Relaxed surfaces of Mn2V2C3 (R-3m)

Miller indices refer to the conventional cell with roughly a = 2.9 Å, c = 26.7 Å. A slab's termination, or an adsorbate's site, needn't be the most stable one. Unless it was free, the lattice is the bulk crystal's, which may come from another functional.

A (10-17) slab (30 C, 20 Mn and 20 V atoms), relaxed in r2SCAN:
70
Lattice="2.9144 0 0 0 21.6309 0 0 0 23.5338" pbc="T T F"
Mn 1.457 5.256 7.351
C 0 6.547 7.36
Mn 0 16.072 7.351
C 1.457 17.363 7.36
C 1.457 1.57 7.525
C 0 9.459 7.47
C 0 12.386 7.525
C 1.457 20.274 7.47
V 1.457 8.035 7.594
V 0 18.85 7.594
V 0 0.055 7.704
V 1.457 10.87 7.704
Mn 0 2.759 7.813
Mn 1.457 13.574 7.813
Mn 0 6.528 9.426
Mn 1.457 17.343 9.426
C 1.457 7.846 9.543
C 0 18.661 9.543
V 0 9.359 9.637
C 1.457 10.804 9.644
V 1.457 20.175 9.637
C 0 21.619 9.644
V 1.457 1.446 9.734
C 0 2.981 9.701
V 0 12.261 9.734
C 1.457 13.796 9.701
Mn 1.457 4.222 9.896
Mn 0 15.037 9.896
Mn 1.457 7.944 11.499
Mn 0 18.759 11.499
C 0 9.188 11.717
V 1.457 10.737 11.698
C 1.457 20.004 11.717
V 0 21.553 11.698
C 1.457 1.374 11.767
V 0 2.827 11.836
C 1.457 4.376 11.817
C 0 12.19 11.767
V 1.457 13.642 11.836
C 0 15.191 11.817
Mn 0 5.62 12.035
Mn 1.457 16.436 12.035
Mn 0 9.342 13.638
Mn 1.457 20.158 13.638
V 1.457 1.303 13.8
C 1.457 10.583 13.833
V 0 12.119 13.8
C 0 21.399 13.833
C 0 2.76 13.89
V 1.457 4.205 13.896
C 1.457 13.576 13.89
V 0 15.02 13.896
C 0 5.718 13.991
C 1.457 16.534 13.991
Mn 1.457 7.036 14.108
Mn 0 17.852 14.108
Mn 1.457 10.805 15.721
Mn 0 21.621 15.721
V 0 2.694 15.83
V 1.457 13.509 15.83
V 0 5.529 15.94
V 1.457 16.345 15.94
C 1.457 1.178 16.009
C 0 11.994 16.009
C 1.457 4.105 16.064
C 0 14.921 16.064
C 1.457 7.017 16.174
Mn 0 8.308 16.182
C 0 17.832 16.174
Mn 1.457 19.123 16.182

A (1 0 -1 10) slab (36 C, 24 Mn and 24 V atoms), relaxed in r2SCAN:
84
Lattice="2.9144 0 0 0 24.7444 0 0 0 24.7671" pbc="T T F"
C 0 0.786 7.247
C 0 13.158 7.247
Mn 1.457 2.015 7.288
Mn 1.457 14.387 7.288
C 0 10.281 7.692
V 1.457 11.703 7.68
C 0 22.654 7.692
V 1.457 24.076 7.68
C 0 7.396 8.086
V 1.457 8.906 8.06
C 0 19.769 8.086
V 1.457 21.278 8.06
Mn 1.457 6.115 8.262
Mn 1.457 18.487 8.262
C 1.457 2.627 9.133
C 1.457 14.999 9.133
Mn 0 3.856 9.151
Mn 0 16.228 9.151
V 0 1.112 9.436
V 0 13.484 9.436
C 1.457 12.006 9.594
C 1.457 24.378 9.594
V 0 10.571 9.844
V 0 22.943 9.844
C 1.457 9.055 10.008
C 1.457 21.428 10.008
Mn 0 7.738 10.112
Mn 0 20.11 10.112
C 0 4.327 11.006
Mn 1.457 5.584 11.006
C 0 16.699 11.006
Mn 1.457 17.956 11.006
V 1.457 2.811 11.269
V 1.457 15.183 11.269
C 0 1.363 11.467
C 0 13.736 11.467
V 1.457 12.294 11.63
V 1.457 24.667 11.63
Mn 1.457 9.496 11.913
C 0 10.756 11.908
Mn 1.457 21.868 11.913
C 0 23.129 11.908
C 1.457 6.048 12.859
Mn 0 7.308 12.854
C 1.457 18.42 12.859
Mn 0 19.68 12.854
V 0 4.51 13.137
V 0 16.882 13.137
C 1.457 3.068 13.3
C 1.457 15.441 13.3
V 0 1.621 13.498
V 0 13.993 13.498
C 1.457 0.105 13.761
Mn 0 11.22 13.761
C 1.457 12.477 13.761
Mn 0 23.592 13.761
Mn 1.457 9.066 14.655
Mn 1.457 21.438 14.655
C 0 7.749 14.759
C 0 20.121 14.759
V 1.457 6.233 14.923
V 1.457 18.605 14.923
C 0 4.798 15.173
C 0 17.17 15.173
V 1.457 3.32 15.331
V 1.457 15.692 15.331
Mn 1.457 0.576 15.616
C 0 1.805 15.634
Mn 1.457 12.948 15.616
C 0 14.177 15.634
Mn 0 10.689 16.505
Mn 0 23.061 16.505
V 0 7.898 16.707
C 1.457 9.408 16.682
V 0 20.271 16.707
C 1.457 21.78 16.682
V 0 5.101 17.087
C 1.457 6.523 17.075
V 0 17.473 17.087
C 1.457 18.895 17.075
Mn 0 2.417 17.479
C 1.457 3.646 17.52
Mn 0 14.789 17.479
C 1.457 16.018 17.52

A (0001) slab (6 C, 4 Mn and 4 V atoms, net moment 0.2 μB), relaxed in r2SCAN:
14
Lattice="2.9144 0 0 -1.4572 2.5239 0 0 0 30.4777" pbc="T T F"
Mn 0 0 7.327
C 0 1.683 8.188
V 1.457 0.841 9.526
C 0 0 10.704
V 0 1.683 11.896
C 1.457 0.841 13.186
Mn 0 0 14.129
Mn 0 1.683 16.349
C 1.457 0.841 17.292
V 0 0 18.582
C 0 1.683 19.774
V 1.457 0.841 20.952
C 0 0 22.29
Mn 0 1.683 23.15

A (10-14) slab (30 C, 20 Mn and 20 V atoms), relaxed in r2SCAN:
70
Lattice="2.9144 0 0 0 19.3512 0 0 0 26.3769" pbc="T T F"
Mn 1.457 5.654 7.427
Mn 1.457 15.33 7.427
C 0 6.907 7.645
C 0 16.583 7.645
V 1.457 8.297 8.223
V 1.457 17.973 8.223
C 0 0.023 8.408
C 0 9.699 8.408
V 1.457 1.348 8.944
V 1.457 11.024 8.944
C 0 2.847 9.095
C 0 12.523 9.095
Mn 1.457 3.974 9.594
Mn 1.457 13.649 9.594
Mn 0 6.384 9.691
Mn 0 16.06 9.691
C 1.457 7.677 10.08
C 1.457 17.352 10.08
V 0 9.13 10.501
V 0 18.806 10.501
C 1.457 0.869 10.823
C 1.457 10.544 10.823
V 0 2.269 11.216
V 0 11.945 11.216
C 1.457 3.778 11.495
C 1.457 13.453 11.495
Mn 0 4.944 11.989
Mn 1.457 7.34 12.01
Mn 0 14.619 11.989
Mn 1.457 17.016 12.01
C 0 8.508 12.486
C 0 18.183 12.486
V 1.457 0.358 12.806
V 1.457 10.034 12.806
C 0 1.756 13.188
C 0 11.431 13.188
V 1.457 3.153 13.571
V 1.457 12.829 13.571
C 0 4.679 13.891
C 0 14.355 13.891
Mn 1.457 5.847 14.367
Mn 0 8.243 14.388
Mn 1.457 15.522 14.367
Mn 0 17.919 14.388
C 1.457 9.409 14.882
C 1.457 19.085 14.882
V 0 1.242 15.16
V 0 10.918 15.16
C 1.457 2.642 15.554
C 1.457 12.318 15.554
V 0 4.057 15.876
V 0 13.732 15.876
C 1.457 5.51 16.297
C 1.457 15.186 16.297
Mn 0 6.803 16.686
Mn 0 16.479 16.686
Mn 1.457 9.213 16.783
Mn 1.457 18.889 16.783
C 0 0.664 17.282
C 0 10.34 17.282
V 1.457 2.163 17.433
V 1.457 11.839 17.433
C 0 3.488 17.969
C 0 13.164 17.969
V 1.457 4.89 18.154
V 1.457 14.566 18.154
C 0 6.28 18.732
C 0 15.955 18.732
Mn 1.457 7.533 18.95
Mn 1.457 17.209 18.95
